Relaxed structures from a DFT study of W at the coincidence interface of Rh(111) with O-terminated α-quartz SiO2(0001)

They can include metastable forms and reference structures, such as a clean host or a free molecule. Learned potentials proposed many of the starting structures, and made any amorphous part.

A periodic cell (O48Rh91Si20W), relaxed in r2SCAN with the first 25 atoms held:
160
Lattice="9.4058 2.3273 0 -6.7184 6.982 0 1.2485 0.1723 25.9086" pbc="T T T"
Si 6.759 2.801 22.11
Si -1.368 5.138 22.058
Si 3.538 5.823 22.062
Si 2.086 1.313 22.208
O 3.373 4.377 22.746
O -1.417 3.805 22.944
O 6.399 4.162 22.872
O -1.533 6.417 23.088
O -4.511 6.906 23.083
O 6.554 1.607 23.213
O 1.36 2.375 23.244
O 3.611 6.901 23.314
Rh -2.983 6.443 24.559
Rh 3.714 4.147 24.734
Rh -0.254 1.803 24.829
Rh 5.121 1.808 24.815
Rh 1.062 4.144 24.845
Rh 6.403 4.155 24.824
Rh -0.327 6.392 24.82
Rh 5.032 6.444 24.834
Rh 1.053 8.769 24.837
Rh 3.719 8.832 24.817
Rh 2.431 1.874 24.937
Rh -1.655 4.065 24.865
Rh 2.333 6.461 24.858
Rh 2.508 0.867 1.043
Rh 3.826 3.199 1.035
Rh 6.521 3.209 1.039
Rh -0.217 5.515 1.03
Rh 5.143 5.526 1.048
Rh 1.154 7.863 1.046
Rh -0.191 0.851 1.104
Rh -1.562 3.198 1.106
Rh 1.157 3.204 1.112
Rh -2.92 5.521 1.055
Rh 2.479 5.516 1.112
Rh -1.546 7.833 1.117
Rh 3.845 7.854 1.061
Rh 7.859 2.394 3.242
Rh -4.239 4.741 3.244
Rh -0.2 2.4 3.266
Rh 2.488 2.4 3.258
Rh 5.178 2.397 3.271
Rh -1.558 4.717 3.28
Rh 1.137 4.736 3.267
Rh 3.83 4.724 3.253
Rh 6.517 4.72 3.267
Rh -0.207 7.047 3.253
Rh -5.574 7.054 3.254
Rh -2.878 7.053 3.287
Rh 2.481 7.05 3.286
Rh 1.145 1.624 5.463
Rh 3.826 1.624 5.471
Rh 6.515 1.627 5.456
Rh -2.895 3.943 5.46
Rh -0.202 3.95 5.457
Rh 2.484 3.948 5.462
Rh 5.167 3.948 5.455
Rh 7.862 3.945 5.457
Rh -4.236 6.276 5.458
Rh -1.546 6.273 5.467
Rh 1.148 6.283 5.46
Rh 3.826 6.278 5.464
Rh 2.487 8.607 5.459
Rh -0.199 5.513 7.624
Rh 5.177 5.51 7.625
Rh -0.197 0.847 7.654
Rh 2.475 0.835 7.654
Rh -1.535 3.161 7.667
Rh 1.138 3.18 7.672
Rh 3.816 3.18 7.666
Rh 6.52 3.171 7.664
Rh -2.883 5.49 7.66
Rh 2.479 5.492 7.682
Rh -1.549 7.83 7.663
Rh 1.149 7.829 7.653
Rh 3.819 7.822 7.675
Rh 5.158 2.402 9.792
Rh 6.496 4.703 9.837
Rh -2.902 7.039 9.81
Rh -0.205 7.045 9.811
Rh 5.165 7.05 9.816
Rh -0.199 2.38 9.855
Rh 2.451 2.423 9.948
Rh 7.853 2.387 9.89
Rh -1.532 4.671 9.856
Rh 1.161 4.731 9.891
Rh 3.772 4.722 9.869
Rh -5.564 7.033 9.854
Rh 2.488 7.047 9.93
Rh 3.836 1.61 11.926
Rh -2.917 3.941 11.934
Rh 5.138 3.945 11.933
Rh -1.54 6.207 11.9
Rh 6.48 1.686 11.988
Rh -0.13 3.97 12.016
Rh 7.852 4.007 12.018
Rh 3.809 6.279 12.047
Rh 1.115 6.37 12.036
Rh 2.473 8.597 12.037
Rh 1.16 1.584 12.073
Rh -4.186 6.28 12.064
W 2.509 3.874 12.286
O 5.016 1.442 13.733
O 9.829 2.551 13.717
O 5.417 5.978 13.659
O 3.79 3.714 13.832
O 1.293 4.145 13.843
O 7.948 4.387 13.983
O 0.393 6.62 14.119
O -3.693 6.208 14.271
Rh -1.664 6.533 14.334
Si 4.374 2.547 14.8
Si 8.948 3.422 14.789
Si -3.601 4.672 14.841
Si 1.2 5.435 14.869
O -1.98 4.71 15.326
O 2.648 5.988 15.302
O 3.288 1.793 15.712
O 0.66 1.887 15.657
O 5.559 3.143 15.694
O 8.115 2.499 15.85
O 0.448 4.949 16.217
O 5.034 6.536 16.174
Si 1.933 1.57 16.58
Si 3.544 6.101 16.64
Si 6.726 2.569 16.664
Si -1.058 4.697 16.719
O -4.873 7.061 17.202
O -0.402 8.069 17.152
O -1.212 3.256 17.372
O 3.502 4.691 17.417
O 3.026 7.256 17.633
O 1.947 2.596 17.814
O -1.504 5.846 17.766
O 6.766 3.513 17.967
Si 3.757 8.518 18.335
Si -0.947 7.233 18.428
Si 2.63 3.867 18.51
Si 7.347 4.887 18.562
O 9.287 2.358 19.047
O 6.16 5.871 18.986
O 1.44 4.749 19.129
O -2.162 7.99 19.183
O 0.255 7.004 19.482
O 4.804 8.032 19.456
O 3.612 3.406 19.693
O -1.093 2.298 19.828
Si 5.694 6.885 20.151
Si 4.369 2.143 20.343
Si 9.104 3.308 20.341
Si 1.045 5.826 20.263
O 5.831 2.604 20.808
O 1.173 1.302 20.881
O -2.462 5.268 20.876
O 2.359 6.322 21.049
O 4.894 6.012 21.223
O 0.081 5.179 21.361
O 3.568 1.614 21.64
O 8.282 2.653 21.56

A periodic cell (O48Rh91Si20W), relaxed in r2SCAN with the first 25 atoms held:
160
Lattice="9.4058 2.3273 0 -6.7184 6.982 0 1.2485 0.1723 25.9086" pbc="T T T"
Si 6.759 2.801 22.11
Si -1.368 5.138 22.058
Si 3.538 5.823 22.062
Si 2.086 1.313 22.208
O 3.373 4.377 22.746
O -1.417 3.805 22.944
O 6.399 4.162 22.872
O -1.533 6.417 23.088
O -4.511 6.906 23.083
O 6.554 1.607 23.213
O 1.36 2.375 23.244
O 3.611 6.901 23.314
Rh -2.983 6.443 24.559
Rh 3.714 4.147 24.734
Rh -0.254 1.803 24.829
Rh 5.121 1.808 24.815
Rh 1.062 4.144 24.845
Rh 6.403 4.155 24.824
Rh -0.327 6.392 24.82
Rh 5.032 6.444 24.834
Rh 1.053 8.769 24.837
Rh 3.719 8.832 24.817
Rh 2.431 1.874 24.937
Rh -1.655 4.065 24.865
Rh 2.333 6.461 24.858
Rh 2.515 0.873 1.043
Rh 3.832 3.205 1.04
Rh 6.527 3.215 1.037
Rh -0.211 5.521 1.03
Rh 5.148 5.528 1.047
Rh 1.161 7.868 1.047
Rh -0.184 0.856 1.106
Rh -1.555 3.204 1.104
Rh 1.166 3.211 1.111
Rh -2.914 5.527 1.052
Rh 2.486 5.524 1.113
Rh -1.538 7.842 1.119
Rh 3.852 7.861 1.061
Rh 7.872 2.406 3.243
Rh -4.223 4.752 3.236
Rh -0.187 2.413 3.264
Rh 2.501 2.412 3.255
Rh 5.191 2.406 3.28
Rh -1.543 4.733 3.275
Rh 1.152 4.747 3.269
Rh 3.846 4.736 3.262
Rh 6.535 4.733 3.262
Rh -5.56 7.066 3.26
Rh -2.865 7.064 3.285
Rh -0.19 7.058 3.254
Rh 2.499 7.063 3.29
Rh 1.163 1.643 5.459
Rh 3.853 1.642 5.467
Rh 6.54 1.643 5.46
Rh -2.878 3.964 5.454
Rh -0.183 3.972 5.454
Rh 2.507 3.969 5.46
Rh 5.193 3.971 5.455
Rh 7.885 3.966 5.458
Rh -4.215 6.293 5.465
Rh -1.522 6.29 5.464
Rh 1.171 6.302 5.465
Rh 3.849 6.296 5.465
Rh 2.51 8.625 5.47
Rh 2.519 0.876 7.634
Rh 6.536 3.205 7.64
Rh -0.158 5.53 7.64
Rh 5.202 5.535 7.64
Rh -0.174 0.87 7.662
Rh -1.508 3.189 7.66
Rh 1.159 3.199 7.656
Rh 3.848 3.197 7.664
Rh -2.86 5.517 7.661
Rh 2.514 5.504 7.68
Rh -1.507 7.847 7.667
Rh 1.184 7.858 7.656
Rh 3.853 7.858 7.685
Rh 2.523 2.413 9.842
Rh 5.214 2.431 9.803
Rh -2.869 7.067 9.811
Rh -0.152 7.07 9.812
Rh 5.201 7.075 9.825
Rh -0.176 2.406 9.851
Rh 7.913 2.388 9.912
Rh -1.492 4.705 9.853
Rh 1.213 4.742 9.904
Rh 3.838 4.744 9.862
Rh 6.537 4.72 9.856
Rh -5.565 7.046 9.91
Rh 2.526 7.068 9.929
Rh 3.844 1.622 11.916
Rh -2.834 3.998 11.948
Rh -1.502 6.269 11.889
Rh 1.193 1.644 11.961
Rh 6.543 1.698 12
Rh -0.161 3.981 12.028
Rh 5.212 3.969 11.963
Rh 7.92 3.99 12.038
Rh -4.203 6.332 12.105
Rh 1.138 6.446 12.093
Rh 3.886 6.392 12.06
W 2.539 8.629 12.118
Rh 2.513 4.049 12.219
O 5.439 6.003 13.625
O 5.091 1.414 13.715
O 3.945 3.704 13.742
O 1.137 4.081 13.785
O 7.945 4.143 14.024
O 2.608 8.855 13.969
O 0.385 6.605 14.159
O -3.724 6.227 14.285
Rh -1.661 6.521 14.333
Si 4.44 2.551 14.752
Si -3.627 4.683 14.835
Si 1.155 5.341 14.833
Si 8.872 3.174 14.892
O -2.015 4.696 15.325
O 2.614 5.863 15.288
O 0.793 1.601 15.418
O 3.364 1.781 15.676
O 5.595 3.136 15.702
O 4.99 6.511 16.138
O 8.116 2.541 16.17
O 0.414 4.855 16.197
Si 1.99 1.494 16.487
Si 3.506 6.07 16.617
Si -1.086 4.613 16.71
Si 6.637 2.561 16.794
O -4.803 7.034 17.223
O -0.523 8.046 17.19
O -1.282 3.149 17.318
O 3.498 4.691 17.446
O 1.879 2.606 17.649
O 3.011 7.264 17.584
O -1.496 5.748 17.789
O 6.605 3.494 18.103
Si 3.754 8.505 18.318
Si 2.599 3.798 18.456
Si -0.968 7.143 18.454
Si 7.302 4.864 18.58
O 9.292 2.369 19.023
O 6.17 5.912 18.986
O 1.426 4.651 19.148
O -2.164 7.851 19.274
O 0.294 6.944 19.439
O 4.758 8.014 19.476
O 3.582 3.265 19.605
O -1.094 2.299 19.816
Si 1.057 5.77 20.249
Si 5.683 6.895 20.165
Si 4.369 2.08 20.349
Si 9.106 3.307 20.327
O 5.815 2.593 20.817
O 1.174 1.3 20.878
O -2.477 5.28 20.892
O 2.367 6.288 21.027
O 4.901 5.998 21.231
O 0.077 5.17 21.359
O 8.276 2.652 21.542
O 3.571 1.618 21.67

A periodic cell (O48Rh91Si20W), relaxed in r2SCAN with the first 25 atoms held:
160
Lattice="9.4058 2.3273 0 -6.7184 6.982 0 1.2485 0.1723 25.9086" pbc="T T T"
Si 6.759 2.801 22.11
Si -1.368 5.138 22.058
Si 3.538 5.823 22.062
Si 2.086 1.313 22.208
O 3.373 4.377 22.746
O -1.417 3.805 22.944
O 6.399 4.162 22.872
O -1.533 6.417 23.088
O -4.511 6.906 23.083
O 6.554 1.607 23.213
O 1.36 2.375 23.244
O 3.611 6.901 23.314
Rh -2.983 6.443 24.559
Rh 3.714 4.147 24.734
Rh -0.254 1.803 24.829
Rh 5.121 1.808 24.815
Rh 1.062 4.144 24.845
Rh 6.403 4.155 24.824
Rh -0.327 6.392 24.82
Rh 5.032 6.444 24.834
Rh 1.053 8.769 24.837
Rh 3.719 8.832 24.817
Rh 2.431 1.874 24.937
Rh -1.655 4.065 24.865
Rh 2.333 6.461 24.858
Rh 2.518 0.874 1.045
Rh 3.834 3.206 1.039
Rh 6.528 3.214 1.04
Rh -0.208 5.52 1.031
Rh 5.15 5.53 1.046
Rh 1.163 7.868 1.047
Rh -0.182 0.856 1.107
Rh -1.552 3.203 1.106
Rh 1.169 3.211 1.11
Rh -2.912 5.527 1.053
Rh 2.489 5.524 1.117
Rh -1.535 7.84 1.118
Rh 3.855 7.861 1.061
Rh 7.88 2.405 3.244
Rh -4.218 4.749 3.237
Rh -0.18 2.413 3.267
Rh 2.508 2.41 3.254
Rh 5.2 2.406 3.277
Rh -1.538 4.731 3.276
Rh 1.157 4.749 3.273
Rh 3.848 4.734 3.264
Rh 6.54 4.731 3.265
Rh -5.554 7.065 3.259
Rh -2.86 7.064 3.287
Rh -0.186 7.058 3.255
Rh 2.505 7.062 3.293
Rh 1.174 1.64 5.462
Rh 3.857 1.64 5.471
Rh 6.544 1.642 5.459
Rh -2.869 3.965 5.453
Rh -0.177 3.97 5.456
Rh 2.517 3.966 5.46
Rh 5.201 3.966 5.458
Rh 7.892 3.964 5.463
Rh -4.207 6.296 5.468
Rh -1.516 6.291 5.465
Rh 1.179 6.298 5.466
Rh 3.857 6.295 5.466
Rh 2.519 8.624 5.469
Rh 1.187 3.214 7.637
Rh -0.155 5.522 7.644
Rh 5.199 5.54 7.617
Rh 1.185 7.839 7.635
Rh -0.164 0.875 7.661
Rh 2.511 0.871 7.667
Rh -1.497 3.189 7.658
Rh 3.861 3.201 7.675
Rh 6.562 3.193 7.657
Rh -2.85 5.511 7.663
Rh 2.52 5.525 7.704
Rh -1.503 7.845 7.671
Rh 3.854 7.86 7.687
Rh 5.226 2.432 9.802
Rh 6.56 4.717 9.844
Rh -2.853 7.058 9.818
Rh -0.143 7.067 9.82
Rh 5.207 7.067 9.821
Rh -0.186 2.39 9.881
Rh 2.535 2.42 9.859
Rh 7.906 2.419 9.908
Rh -1.486 4.7 9.855
Rh 1.215 4.744 9.899
Rh 3.846 4.748 9.868
Rh -5.529 7.057 9.891
Rh 2.532 7.065 9.943
Rh 3.903 1.618 11.921
Rh -1.531 6.242 11.903
Rh 1.199 1.627 11.973
Rh 6.545 1.718 12.007
Rh -2.781 3.942 11.966
Rh -0.149 3.966 12.037
Rh 5.24 3.974 11.979
Rh 3.932 6.339 12.03
W 7.873 3.984 12.087
Rh -4.178 6.353 12.102
Rh 1.134 6.412 12.072
Rh 2.548 8.664 12.066
Rh 2.486 4.033 12.184
O 5.457 6.036 13.64
O 5.119 1.415 13.729
O 3.967 3.703 13.725
O 1.149 4.067 13.792
O 8.046 3.964 13.95
O 2.762 8.707 14.043
O 0.416 6.598 14.137
O -3.682 6.263 14.29
Rh -1.629 6.526 14.344
Si 4.462 2.565 14.749
Si -3.619 4.721 14.845
Si 1.176 5.336 14.83
Si 8.997 2.989 14.893
O -2 4.697 15.326
O 2.639 5.833 15.288
O 0.796 1.602 15.427
O 3.381 1.811 15.68
O 5.634 3.15 15.683
O 5.001 6.544 16.147
O 8.138 2.514 16.171
O 0.425 4.872 16.197
Si 2.006 1.514 16.488
Si 3.519 6.083 16.615
Si -1.073 4.622 16.713
Si 6.66 2.56 16.786
O -4.788 7.055 17.229
O -0.53 8.055 17.186
O -1.266 3.159 17.322
O 3.525 4.715 17.465
O 1.893 2.631 17.643
O 3.011 7.284 17.568
O -1.492 5.756 17.79
O 6.628 3.497 18.093
Si 3.761 8.516 18.313
Si 2.612 3.819 18.459
Si -0.969 7.153 18.454
Si 7.315 4.869 18.578
O 9.297 2.374 19.022
O 6.177 5.91 18.986
O 1.433 4.67 19.143
O -2.167 7.86 19.273
O 0.292 6.957 19.442
O 4.762 8.011 19.468
O 3.58 3.275 19.615
O -1.087 2.303 19.819
Si 1.056 5.781 20.249
Si 5.684 6.892 20.162
Si 9.108 3.308 20.328
Si 4.368 2.086 20.351
O 5.815 2.595 20.817
O 1.177 1.298 20.878
O -2.479 5.28 20.894
O 2.364 6.295 21.033
O 4.898 5.997 21.226
O 0.075 5.173 21.354
O 8.276 2.653 21.541
O 3.572 1.619 21.672

A periodic cell (O48Rh91Si20W), relaxed in r2SCAN with the first 25 atoms held:
160
Lattice="9.4058 2.3273 0 -6.7184 6.982 0 1.2485 0.1723 25.9086" pbc="T T T"
Si 6.759 2.801 22.11
Si -1.368 5.138 22.058
Si 3.538 5.823 22.062
Si 2.086 1.313 22.208
O 3.373 4.377 22.746
O -1.417 3.805 22.944
O 6.399 4.162 22.872
O -1.533 6.417 23.088
O -4.511 6.906 23.083
O 6.554 1.607 23.213
O 1.36 2.375 23.244
O 3.611 6.901 23.314
Rh -2.983 6.443 24.559
Rh 3.714 4.147 24.734
Rh -0.254 1.803 24.829
Rh 5.121 1.808 24.815
Rh 1.062 4.144 24.845
Rh 6.403 4.155 24.824
Rh -0.327 6.392 24.82
Rh 5.032 6.444 24.834
Rh 1.053 8.769 24.837
Rh 3.719 8.832 24.817
Rh 2.431 1.874 24.937
Rh -1.655 4.065 24.865
Rh 2.333 6.461 24.858
Rh 2.509 0.854 1.042
Rh 3.827 3.187 1.034
Rh 6.521 3.199 1.039
Rh -0.216 5.504 1.03
Rh 5.143 5.517 1.049
Rh 1.155 7.854 1.047
Rh -0.191 0.839 1.103
Rh -1.56 3.187 1.103
Rh 1.157 3.192 1.115
Rh -2.92 5.51 1.051
Rh 2.479 5.504 1.109
Rh -1.545 7.822 1.116
Rh 3.844 7.842 1.066
Rh 7.863 2.372 3.244
Rh -4.238 4.715 3.249
Rh 3.833 4.701 3.248
Rh -0.204 7.025 3.25
Rh -0.197 2.378 3.269
Rh 2.492 2.377 3.256
Rh 5.183 2.374 3.272
Rh -1.554 4.697 3.274
Rh 1.142 4.714 3.269
Rh 6.522 4.696 3.265
Rh -5.57 7.033 3.259
Rh -2.877 7.028 3.286
Rh 2.484 7.03 3.29
Rh 1.156 1.59 5.468
Rh 3.833 1.587 5.469
Rh 6.519 1.592 5.458
Rh -2.889 3.912 5.454
Rh -0.197 3.919 5.46
Rh 2.488 3.913 5.454
Rh 5.175 3.917 5.451
Rh 7.868 3.915 5.454
Rh -4.224 6.237 5.47
Rh -1.541 6.243 5.46
Rh 1.148 6.247 5.458
Rh 3.829 6.242 5.469
Rh 2.494 8.572 5.467
Rh -0.196 0.795 7.639
Rh 3.825 3.137 7.649
Rh -0.184 5.466 7.64
Rh 5.176 5.46 7.642
Rh 2.479 0.81 7.672
Rh -1.525 3.119 7.652
Rh 1.134 3.147 7.678
Rh 6.533 3.124 7.664
Rh -2.885 5.449 7.653
Rh 2.486 5.456 7.664
Rh -1.537 7.781 7.669
Rh 1.153 7.781 7.659
Rh 3.821 7.782 7.677
Rh 5.17 2.359 9.806
Rh -1.523 4.635 9.841
Rh 3.801 4.687 9.82
Rh 6.502 4.664 9.814
Rh -5.561 6.975 9.839
Rh -2.881 6.97 9.82
Rh -0.198 6.985 9.821
Rh 5.175 7.001 9.827
Rh 2.469 2.329 9.88
Rh 7.862 2.334 9.887
Rh -0.183 2.369 9.866
Rh 2.49 6.999 9.94
Rh 1.124 4.663 9.962
Rh 3.837 1.538 11.905
Rh -2.832 3.881 11.948
Rh 7.837 3.924 11.939
Rh 1.181 1.524 12.018
Rh 6.48 1.585 11.991
Rh 2.48 3.876 12.019
Rh 5.179 3.915 11.954
Rh -1.457 6.104 11.953
Rh 3.842 6.245 12.033
Rh 2.519 8.562 12.034
Rh -4.151 6.184 12.066
Rh 1.123 6.29 12.058
W -0.181 3.763 12.439
O 0.438 0.328 13.693
O 4.981 1.436 13.712
O 3.746 3.7 13.72
O 5.578 5.89 13.705
O -1.066 2.46 13.825
O 0.772 4.25 14.039
O -3.699 6.163 14.249
O 0.373 6.821 14.219
Rh -1.679 6.574 14.38
Si -0.375 1.266 14.74
Si 4.303 2.583 14.728
Si -3.562 4.647 14.857
Si 1.086 5.573 14.954
O 2.631 5.93 15.261
O -1.965 4.76 15.415
O 7.981 2.74 15.626
O 3.268 1.791 15.68
O 0.671 1.948 15.745
O 5.45 3.2 15.667
O 5.015 6.532 16.159
O 0.442 5.202 16.395
Si 1.968 1.595 16.622
Si 6.676 2.682 16.581
Si 3.519 6.111 16.605
Si -1.062 4.831 16.818
O -0.346 8.176 17.142
O -4.856 7.08 17.219
O 3.495 4.739 17.443
O -1.131 3.388 17.476
O 2.995 7.306 17.555
O -1.584 5.99 17.81
O 2.009 2.61 17.861
O 6.796 3.625 17.875
Si 3.742 8.525 18.32
Si -0.934 7.359 18.423
Si 2.627 3.923 18.54
Si 7.374 4.947 18.573
O 9.273 2.372 19.029
O 6.165 5.901 18.991
O 4.562 1.15 19.146
O 1.411 4.793 19.122
O 0.25 7.069 19.488
O 4.762 8.017 19.455
O 3.589 3.508 19.758
O -1.113 2.288 19.855
Si 5.682 6.9 20.16
Si 9.097 3.298 20.344
Si 1.032 5.873 20.259
Si 4.354 2.222 20.355
O 5.827 2.65 20.81
O 1.167 1.288 20.884
O -2.48 5.288 20.89
O 2.356 6.334 21.052
O 4.894 6.013 21.227
O 0.069 5.205 21.346
O 3.562 1.63 21.63
O 8.279 2.63 21.557

A periodic cell (O48Rh91Si20W), relaxed in r2SCAN with the first 25 atoms held:
160
Lattice="9.4058 2.3273 0 -6.7184 6.982 0 1.2485 0.1723 25.9086" pbc="T T T"
Si 6.759 2.801 22.11
Si -1.368 5.138 22.058
Si 3.538 5.823 22.062
Si 2.086 1.313 22.208
O 3.373 4.377 22.746
O -1.417 3.805 22.944
O 6.399 4.162 22.872
O -1.533 6.417 23.088
O -4.511 6.906 23.083
O 6.554 1.607 23.213
O 1.36 2.375 23.244
O 3.611 6.901 23.314
Rh -2.983 6.443 24.559
Rh 3.714 4.147 24.734
Rh -0.254 1.803 24.829
Rh 5.121 1.808 24.815
Rh 1.062 4.144 24.845
Rh 6.403 4.155 24.824
Rh -0.327 6.392 24.82
Rh 5.032 6.444 24.834
Rh 1.053 8.769 24.837
Rh 3.719 8.832 24.817
Rh 2.431 1.874 24.937
Rh -1.655 4.065 24.865
Rh 2.333 6.461 24.858
Rh 2.504 0.88 1.048
Rh 3.819 3.21 1.037
Rh 6.514 3.221 1.039
Rh -0.224 5.527 1.034
Rh 5.138 5.538 1.048
Rh 1.149 7.874 1.048
Rh -0.199 0.865 1.104
Rh -1.568 3.212 1.106
Rh 1.149 3.218 1.113
Rh -2.926 5.535 1.053
Rh 2.474 5.529 1.111
Rh -1.551 7.847 1.116
Rh 3.839 7.869 1.059
Rh 7.846 2.421 3.24
Rh -4.251 4.764 3.237
Rh -0.214 2.429 3.27
Rh 2.475 2.427 3.258
Rh 5.165 2.422 3.271
Rh -1.571 4.748 3.286
Rh 3.816 4.748 3.259
Rh 6.504 4.746 3.268
Rh 1.126 4.76 3.273
Rh -5.587 7.079 3.257
Rh -2.893 7.082 3.285
Rh -0.215 7.071 3.259
Rh 2.472 7.076 3.285
Rh 1.128 1.662 5.463
Rh 3.809 1.663 5.474
Rh 6.496 1.669 5.454
Rh -2.917 3.984 5.455
Rh -0.222 3.991 5.467
Rh 2.469 3.985 5.469
Rh 5.151 3.986 5.466
Rh 7.843 3.984 5.456
Rh -4.255 6.317 5.462
Rh -1.564 6.317 5.467
Rh 1.131 6.326 5.457
Rh 3.81 6.315 5.466
Rh 2.468 8.647 5.462
Rh -1.546 3.226 7.641
Rh -0.2 5.557 7.646
Rh 5.142 5.552 7.642
Rh -1.564 7.87 7.644
Rh -0.23 0.902 7.658
Rh 2.452 0.903 7.671
Rh 1.121 3.23 7.672
Rh 3.802 3.232 7.686
Rh 6.494 3.219 7.672
Rh -2.91 5.545 7.651
Rh 2.456 5.549 7.673
Rh 1.13 7.885 7.66
Rh 3.794 7.877 7.669
Rh -1.553 4.749 9.833
Rh 6.477 4.758 9.818
Rh -2.922 7.103 9.803
Rh -0.229 7.126 9.802
Rh 5.139 7.104 9.789
Rh -0.235 2.438 9.869
Rh 2.436 2.434 9.903
Rh 5.138 2.494 9.858
Rh 7.8 2.454 9.904
Rh 1.132 4.783 9.879
Rh -5.604 7.091 9.859
Rh 2.442 7.109 9.921
Rh 3.809 4.745 9.97
Rh 3.782 1.662 11.933
Rh -2.874 4.01 11.872
Rh -1.577 6.323 11.871
Rh 1.14 1.6 12.044
Rh 6.403 1.794 12.046
Rh -0.249 4.035 12.023
Rh 3.782 6.395 11.987
Rh 2.416 8.694 12.043
Rh 2.406 4.045 12.122
Rh 7.741 4.035 12.055
Rh -4.238 6.301 12.056
Rh 1.056 6.453 12.059
W 5.106 4.167 12.18
O 5.518 5.747 13.607
O 9.823 2.583 13.718
O 5.018 1.339 13.761
O 4.037 3.652 13.791
O 1.113 4.085 13.771
O 7.879 4.345 14.045
O 0.358 6.609 14.138
O -3.727 6.01 14.217
Rh -1.687 6.432 14.323
Si 4.425 2.461 14.826
Si 8.926 3.407 14.813
Si 1.146 5.35 14.805
Si 5.829 6.818 14.803
O 2.625 5.862 15.227
O -1.983 4.611 15.328
O 3.244 1.79 15.672
O 0.63 1.882 15.681
O 5.583 3.037 15.758
O 8.149 2.435 15.876
O 5.015 6.363 16.102
O 0.438 4.908 16.204
Si 1.914 1.541 16.575
Si 3.504 6.013 16.576
Si 6.77 2.481 16.706
Si -1.056 4.635 16.721
O -4.877 7.016 17.16
O -0.36 7.981 17.175
O -1.211 3.197 17.378
O 3.454 4.631 17.395
O 3.034 7.209 17.548
O 1.944 2.526 17.84
O -1.515 5.785 17.768
O 6.801 3.434 18.002
Si 3.762 8.455 18.288
Si -0.951 7.167 18.441
Si 2.614 3.816 18.514
Si 7.367 4.824 18.576
O 9.306 2.281 19.045
O 6.176 5.796 19.009
O 1.429 4.691 19.149
O -2.154 7.953 19.186
O 4.825 7.964 19.391
O 0.245 6.948 19.499
O 3.626 3.379 19.679
O -1.052 2.248 19.823
Si 5.711 6.849 20.14
Si 4.378 2.118 20.339
Si 9.122 3.246 20.334
Si 1.049 5.783 20.276
O 5.835 2.592 20.807
O 1.186 1.252 20.876
O -2.448 5.252 20.856
O 2.368 6.304 21.034
O 4.9 6.017 21.234
O 0.096 5.157 21.392
O 3.57 1.611 21.64
O 8.281 2.625 21.558
